Relaxed structures from a DFT study of TiF2 adsorbed on Si-terminated C54-TiSi2(111)

They can include metastable forms and reference structures, such as a clean host or a free molecule. Learned potentials proposed many of the starting structures, and made any amorphous part.

A slab (F2Si48Ti25), relaxed in rev-vdW-DF2 with the first 30 atoms held:
75
Lattice="11.8869 0 0 -3.2621 11.4608 0 0 0 22.5" pbc="T T F"
Si 0.07 2.651 6
Si 6.014 2.651 6
Si 2.945 6.471 6
Si 8.889 6.471 6
Si -0.123 10.292 6
Si 5.82 10.292 6
Si 3.042 1.896 6.934
Si 8.986 1.896 6.934
Si -0.026 5.716 6.934
Si 5.917 5.716 6.934
Si 2.849 9.536 6.934
Si 8.792 9.536 6.934
Ti 5.072 0.384 7.256
Ti 11.016 0.384 7.256
Ti 2.004 4.204 7.256
Ti 7.947 4.204 7.256
Ti -1.065 8.024 7.256
Ti 4.879 8.024 7.256
Ti -0.968 3.448 8.19
Ti 4.975 3.448 8.19
Ti 1.907 7.269 8.19
Ti 7.85 7.269 8.19
Ti -1.162 11.089 8.19
Ti 4.782 11.089 8.19
Si 1.062 1.936 8.512
Si 7.005 1.936 8.512
Si 3.937 5.757 8.512
Si 9.88 5.757 8.512
Si 0.868 9.577 8.512
Si 6.812 9.577 8.512
Si 3.995 1.211 9.458
Si 9.942 1.21 9.464
Si 0.93 5.032 9.462
Si 6.861 5.024 9.451
Si -2.125 8.857 9.451
Si 3.803 8.851 9.463
Si 2.919 3.45 9.737
Si 8.867 3.455 9.737
Si -0.137 7.27 9.741
Si 5.79 7.272 9.72
Si 2.726 11.096 9.725
Si 8.669 11.086 9.734
Si -0.054 2.709 10.545
Si 5.89 2.696 10.545
Si 2.823 6.523 10.541
Si -0.238 10.337 10.53
Si 8.767 6.505 10.555
Si 5.697 10.339 10.577
Ti 1.987 1.18 11.13
Ti 4.866 5.008 11.133
Ti 1.801 8.826 11.137
Ti 7.743 8.803 11.071
Ti 7.943 1.192 11.152
Ti -1.072 5.02 11.16
Ti 4.93 0.442 11.895
Ti 10.875 0.448 11.898
Ti 1.859 4.275 11.901
Ti 7.808 4.265 11.901
Ti -1.21 8.095 11.883
Ti 4.755 8.095 11.899
Si 6.72 6.566 12.193
Si 3.808 2.749 12.266
Si 9.768 2.758 12.273
Si 0.746 6.58 12.283
Si -2.349 10.377 12.259
Si 3.642 10.386 12.258
Si 0.215 2.602 12.907
Si 6.139 2.62 12.908
Si 3.087 6.44 12.899
Si -0.016 10.261 12.889
Si 9.014 6.455 12.975
Si 5.962 10.253 12.978
Ti 7.726 8.598 14.027
F 8.925 9.491 15.02
F 6.657 7.743 15.174

A slab (F2Si48Ti25), relaxed in rev-vdW-DF2 with the first 30 atoms held:
75
Lattice="11.8869 0 0 -3.2621 11.4608 0 0 0 22.5" pbc="T T F"
Si 0.07 2.651 6
Si 6.014 2.651 6
Si 2.945 6.471 6
Si 8.889 6.471 6
Si -0.123 10.292 6
Si 5.82 10.292 6
Si 3.042 1.896 6.934
Si 8.986 1.896 6.934
Si -0.026 5.716 6.934
Si 5.917 5.716 6.934
Si 2.849 9.536 6.934
Si 8.792 9.536 6.934
Ti 5.072 0.384 7.256
Ti 11.016 0.384 7.256
Ti 2.004 4.204 7.256
Ti 7.947 4.204 7.256
Ti -1.065 8.024 7.256
Ti 4.879 8.024 7.256
Ti -0.968 3.448 8.19
Ti 4.975 3.448 8.19
Ti 1.907 7.269 8.19
Ti 7.85 7.269 8.19
Ti -1.162 11.089 8.19
Ti 4.782 11.089 8.19
Si 1.062 1.936 8.512
Si 7.005 1.936 8.512
Si 3.937 5.757 8.512
Si 9.88 5.757 8.512
Si 0.868 9.577 8.512
Si 6.812 9.577 8.512
Si 3.995 1.21 9.458
Si 9.941 1.21 9.463
Si 0.93 5.031 9.463
Si 6.861 5.024 9.451
Si -2.125 8.856 9.45
Si 3.804 8.85 9.463
Si 2.919 3.45 9.737
Si 8.867 3.455 9.736
Si -0.137 7.269 9.741
Si 5.791 7.272 9.721
Si 2.725 11.095 9.723
Si 8.668 11.086 9.735
Si -0.054 2.708 10.546
Si 5.89 2.697 10.544
Si 2.823 6.522 10.541
Si -0.238 10.336 10.53
Si 8.767 6.506 10.553
Si 5.699 10.342 10.584
Ti 1.987 1.179 11.13
Ti 7.941 1.194 11.146
Ti 4.866 5.008 11.133
Ti 1.802 8.826 11.138
Ti 7.744 8.804 11.071
Ti -1.072 5.02 11.159
Ti 4.934 0.44 11.895
Ti 10.872 0.445 11.9
Ti 1.86 4.274 11.901
Ti 7.809 4.264 11.901
Ti -1.209 8.094 11.883
Ti 4.757 8.092 11.901
Si 6.724 6.564 12.191
Si 3.809 2.747 12.265
Si 9.769 2.757 12.271
Si 0.748 6.579 12.283
Si -2.347 10.376 12.258
Si 3.653 10.387 12.253
Si 0.215 2.599 12.907
Si 6.141 2.619 12.908
Si 3.089 6.437 12.901
Si -0.014 10.26 12.89
Si 9.022 6.445 12.973
Si 5.975 10.234 12.988
Ti 7.733 8.574 14.036
F 8.934 9.481 15.015
F 6.695 7.701 15.196

A slab (F2Si48Ti25), relaxed in rev-vdW-DF2 with the first 30 atoms held:
75
Lattice="11.8869 0 0 -3.2621 11.4608 0 0 0 22.5" pbc="T T F"
Si 0.07 2.651 6
Si 6.014 2.651 6
Si 2.945 6.471 6
Si 8.889 6.471 6
Si -0.123 10.292 6
Si 5.82 10.292 6
Si 3.042 1.896 6.934
Si 8.986 1.896 6.934
Si -0.026 5.716 6.934
Si 5.917 5.716 6.934
Si 2.849 9.536 6.934
Si 8.792 9.536 6.934
Ti 5.072 0.384 7.256
Ti 11.016 0.384 7.256
Ti 2.004 4.204 7.256
Ti 7.947 4.204 7.256
Ti -1.065 8.024 7.256
Ti 4.879 8.024 7.256
Ti -0.968 3.448 8.19
Ti 4.975 3.448 8.19
Ti 1.907 7.269 8.19
Ti 7.85 7.269 8.19
Ti -1.162 11.089 8.19
Ti 4.782 11.089 8.19
Si 1.062 1.936 8.512
Si 7.005 1.936 8.512
Si 3.937 5.757 8.512
Si 9.88 5.757 8.512
Si 0.868 9.577 8.512
Si 6.812 9.577 8.512
Si 4.001 1.203 9.463
Si 9.939 1.2 9.457
Si 0.946 5.035 9.458
Si 6.873 5.021 9.452
Si -2.139 8.849 9.46
Si 3.804 8.846 9.463
Si 2.941 3.444 9.741
Si 8.857 3.436 9.718
Si -0.162 7.266 9.745
Si 5.795 7.275 9.721
Si 2.736 11.094 9.742
Si 8.671 11.096 9.729
Si 5.896 2.693 10.543
Si 2.817 6.499 10.522
Si -0.237 10.339 10.545
Si 5.693 10.35 10.543
Si -0.052 2.693 10.556
Si 8.737 6.54 10.558
Ti -1.111 4.993 11.018
Ti 7.954 1.199 11.148
Ti 4.877 5.002 11.142
Ti 7.732 8.836 11.105
Ti 1.995 1.188 11.154
Ti 1.807 8.809 11.159
Ti 4.941 0.441 11.905
Ti 10.889 0.45 11.909
Ti 1.872 4.272 11.874
Ti 7.829 4.26 11.872
Ti -1.228 8.033 11.942
Ti 4.775 8.084 11.888
Si -2.315 10.368 12.243
Si 3.811 2.734 12.282
Si 9.842 2.795 12.3
Si 6.776 6.563 12.261
Si 3.638 10.386 12.26
Si 0.741 6.564 12.379
Si 6.15 2.627 12.902
Si 3.119 6.425 12.862
Si 0.008 10.226 12.904
Si 5.98 10.25 12.907
Si 0.285 2.561 12.962
Si 9.072 6.354 13.027
Ti -0.551 4.918 13.845
F 9.552 5.595 14.626
F 0.336 4.937 15.395

A slab (F2Si48Ti25), relaxed in rev-vdW-DF2 with the first 30 atoms held:
75
Lattice="11.8869 0 0 -3.2621 11.4608 0 0 0 22.5" pbc="T T F"
Si 0.07 2.651 6
Si 6.014 2.651 6
Si 2.945 6.471 6
Si 8.889 6.471 6
Si -0.123 10.292 6
Si 5.82 10.292 6
Si 3.042 1.896 6.934
Si 8.986 1.896 6.934
Si -0.026 5.716 6.934
Si 5.917 5.716 6.934
Si 2.849 9.536 6.934
Si 8.792 9.536 6.934
Ti 5.072 0.384 7.256
Ti 11.016 0.384 7.256
Ti 2.004 4.204 7.256
Ti 7.947 4.204 7.256
Ti -1.065 8.024 7.256
Ti 4.879 8.024 7.256
Ti -0.968 3.448 8.19
Ti 4.975 3.448 8.19
Ti 1.907 7.269 8.19
Ti 7.85 7.269 8.19
Ti -1.162 11.089 8.19
Ti 4.782 11.089 8.19
Si 1.062 1.936 8.512
Si 7.005 1.936 8.512
Si 3.937 5.757 8.512
Si 9.88 5.757 8.512
Si 0.868 9.577 8.512
Si 6.812 9.577 8.512
Si 3.998 1.21 9.463
Si 9.956 1.216 9.451
Si 0.927 5.03 9.458
Si 6.873 5.03 9.464
Si 3.793 8.843 9.451
Si -2.138 8.851 9.462
Si 8.862 3.445 9.735
Si 2.919 3.455 9.723
Si -0.15 7.269 9.737
Si 5.798 7.274 9.736
Si 2.722 11.091 9.721
Si 8.682 11.089 9.741
Si -0.045 2.696 10.53
Si 2.821 6.516 10.545
Si 8.764 6.528 10.545
Si -0.246 10.342 10.541
Si 5.892 2.699 10.58
Si 5.698 10.325 10.554
Ti 1.995 1.184 11.136
Ti 7.937 1.162 11.071
Ti -1.082 4.999 11.129
Ti 4.874 5.012 11.149
Ti 1.797 8.827 11.132
Ti 7.746 8.84 11.159
Ti 4.949 0.451 11.901
Ti 10.871 0.453 11.883
Ti 1.863 4.26 11.895
Ti 7.805 4.266 11.899
Ti -1.209 8.094 11.9
Ti 4.74 8.083 11.9
Si 3.653 10.384 12.191
Si 3.84 2.745 12.254
Si 9.732 2.735 12.259
Si 0.739 6.567 12.266
Si 6.7 6.577 12.271
Si -2.322 10.399 12.283
Si 0.179 2.618 12.89
Si 3.071 6.439 12.908
Si 9.034 6.419 12.907
Si 0.019 10.257 12.9
Si 6.161 2.602 12.983
Si 5.949 10.27 12.975
Ti 7.923 0.945 14.031
F 9.121 1.843 15.023
F 6.863 0.079 15.176

A slab (F2Si48Ti25), relaxed in rev-vdW-DF2 with the first 30 atoms held:
75
Lattice="11.8869 0 0 -3.2621 11.4608 0 0 0 22.5" pbc="T T F"
Si 0.07 2.651 6
Si 6.014 2.651 6
Si 2.945 6.471 6
Si 8.889 6.471 6
Si -0.123 10.292 6
Si 5.82 10.292 6
Si 3.042 1.896 6.934
Si 8.986 1.896 6.934
Si -0.026 5.716 6.934
Si 5.917 5.716 6.934
Si 2.849 9.536 6.934
Si 8.792 9.536 6.934
Ti 5.072 0.384 7.256
Ti 11.016 0.384 7.256
Ti 2.004 4.204 7.256
Ti 7.947 4.204 7.256
Ti -1.065 8.024 7.256
Ti 4.879 8.024 7.256
Ti -0.968 3.448 8.19
Ti 4.975 3.448 8.19
Ti 1.907 7.269 8.19
Ti 7.85 7.269 8.19
Ti -1.162 11.089 8.19
Ti 4.782 11.089 8.19
Si 1.062 1.936 8.512
Si 7.005 1.936 8.512
Si 3.937 5.757 8.512
Si 9.88 5.757 8.512
Si 0.868 9.577 8.512
Si 6.812 9.577 8.512
Si 0.912 5.035 9.445
Si 6.893 5.024 9.448
Si 3.988 1.207 9.474
Si 9.94 1.209 9.457
Si -2.147 8.853 9.458
Si 3.809 8.851 9.466
Si 2.891 3.437 9.712
Si 8.878 3.453 9.742
Si -0.151 7.279 9.728
Si 5.792 7.255 9.749
Si 2.73 11.092 9.741
Si 8.674 11.098 9.739
Si -0.054 2.695 10.535
Si 5.907 2.659 10.512
Si 8.759 6.503 10.524
Si -0.249 10.348 10.547
Si 5.705 10.34 10.542
Si 2.81 6.519 10.551
Ti 4.826 4.945 10.987
Ti 7.948 1.189 11.142
Ti -1.079 5.005 11.126
Ti 7.739 8.811 11.143
Ti 2.015 1.222 11.177
Ti 1.804 8.828 11.164
Ti 4.937 0.46 11.908
Ti 10.867 0.457 11.901
Ti 1.87 4.293 11.867
Ti 7.804 4.288 11.892
Ti -1.217 8.098 11.887
Ti 4.74 8.077 11.915
Si 9.75 2.758 12.275
Si 0.728 6.569 12.273
Si -2.332 10.402 12.265
Si 3.624 10.387 12.264
Si 6.614 6.534 12.363
Si 3.811 2.751 12.53
Si 0.206 2.635 12.891
Si 6.205 2.582 12.88
Si 9.006 6.447 12.872
Si 5.952 10.248 12.906
Si -0.001 10.279 12.908
Si 3.045 6.466 12.951
Ti 5.001 4.946 13.757
F 3.636 3.311 14.251
F 5.511 5.242 15.444
